Relaxed structures: Fm-3m Au(110) on Fd-3m MgAl2O4(110)

4 cells of Au(110) on 1 of MgAl2O4(110), with [1-10] along [1-10]; the film is strained by −2.0% and −2.0% in the plane and +3.2% along its normal. The learned potential PET-MAD placed the film on the substrate, for up to three pairs of terminations. DFT then relaxed up to 6 Å on each side of the interface, with the rest of the substrate held and the rest of the film rigid, and the same atoms of each slab alone.

The slab of Fd-3m MgAl2O4(110) alone (28 Al, 14 Mg and 56 O atoms), relaxed in r2SCAN+rVV10:
98
Lattice="5.7005 0 0 0 8.0617 0 0 0 33.6" pbc="T T F"
O 3.697 4.549 6.857
O 2.929 1.198 7.062
Al 3.006 3.001 7.19
O 1.476 2.97 8.12
Mg 5.477 4.125 8.109
Mg 2.95 5.984 8.056
Al 1.571 0.89 8.336
O 1.402 7.169 8.265
O 4.378 7.204 8.373
Al 4.166 0.88 8.478
O 4.21 2.736 8.521
O 0.067 0.906 9.397
Al 0.059 6.991 9.549
O 2.78 1.151 9.679
Al 2.868 3.035 9.824
O 2.862 4.902 9.804
O 0.004 5.119 9.777
Mg 0.008 1.99 11.061
O 1.563 3.14 11.118
Al 1.419 5.048 11.085
Al 4.286 5.063 11.098
O 1.259 6.923 11.089
O 4.456 6.942 11.11
O 4.139 3.13 11.17
Mg 2.849 7.974 11.164
O 2.85 4.93 12.372
O 0 5.147 12.372
Al 2.85 3.023 12.525
Al 0 7.054 12.525
O 0 0.899 12.679
O 2.85 1.116 12.679
Al 1.425 1.008 13.951
Al 4.275 1.008 13.951
O 1.578 2.915 13.951
O 4.122 2.915 13.951
Mg 0 4.031 13.951
Mg 2.85 6.046 13.951
O 1.272 7.162 13.951
O 4.429 7.162 13.951
O 0 0.899 15.222
O 2.85 1.116 15.222
Al 2.85 3.023 15.376
Al 0 7.054 15.376
O 2.85 4.93 15.529
O 0 5.147 15.529
Mg 2.85 0 16.801
Mg 0 2.015 16.801
O 1.578 3.131 16.801
O 4.122 3.131 16.801
Al 1.425 5.039 16.801
Al 4.275 5.039 16.801
O 1.272 6.946 16.801
O 4.429 6.946 16.801
O 2.85 4.93 18.073
O 0 5.147 18.073
Al 2.85 3.023 18.226
Al 0 7.054 18.226
O 0 0.899 18.379
O 2.85 1.116 18.379
Al 1.425 1.008 19.651
Al 4.275 1.008 19.651
O 1.578 2.915 19.651
O 4.122 2.915 19.651
Mg 0 4.031 19.651
Mg 2.85 6.046 19.651
O 1.272 7.162 19.651
O 4.429 7.162 19.651
O 0 0.899 20.923
O 2.85 1.116 20.923
Al 2.85 3.023 21.076
Al 0 7.054 21.076
O 2.85 4.93 21.229
O 0 5.147 21.229
O 4.132 3.13 22.442
Mg 2.849 7.974 22.437
Mg 0.003 1.993 22.544
O 1.562 3.139 22.486
Al 1.422 5.047 22.52
Al 4.284 5.06 22.507
O 1.258 6.923 22.515
O 4.458 6.942 22.498
Al 2.858 3.033 23.795
O 2.864 4.905 23.804
O 0.002 5.113 23.826
O 2.786 1.141 23.929
Al 0.058 6.988 24.058
O 0.068 0.902 24.205
Al 4.167 0.874 25.133
O 4.213 2.733 25.086
O 4.383 7.199 25.24
Al 1.575 0.88 25.268
O 1.404 7.161 25.337
O 1.494 2.969 25.456
Mg 5.48 4.125 25.5
Mg 2.953 5.981 25.566
Al 3.014 2.995 26.419
O 2.931 1.195 26.546
O 3.692 4.543 26.759

The strained slab of Fm-3m Au(110) alone (32 Au atoms), relaxed in r2SCAN+rVV10:
32
Lattice="5.7005 0 0 0 8.0617 0 0 0 24" pbc="T T F"
Au 1.104 1.767 6.858
Au 3.955 1.767 6.858
Au 1.104 5.798 6.858
Au 3.955 5.798 6.858
Au 2.529 3.783 8.205
Au 5.379 3.783 8.205
Au 2.529 7.814 8.205
Au 5.379 7.814 8.205
Au 1.101 1.767 9.783
Au 3.952 1.767 9.783
Au 1.101 5.798 9.783
Au 3.952 5.798 9.783
Au 2.526 3.783 11.241
Au 5.376 3.783 11.241
Au 2.526 7.814 11.241
Au 5.376 7.814 11.241
Au 1.1 1.767 12.762
Au 3.95 1.767 12.762
Au 1.1 5.798 12.762
Au 3.95 5.798 12.762
Au 2.531 3.782 14.244
Au 5.381 3.782 14.244
Au 2.531 7.813 14.244
Au 5.381 7.813 14.244
Au 1.107 1.765 15.835
Au 3.957 1.765 15.835
Au 1.107 5.795 15.835
Au 3.957 5.795 15.835
Au 2.534 3.781 17.189
Au 5.385 3.781 17.189
Au 2.534 7.812 17.189
Au 5.385 7.812 17.189
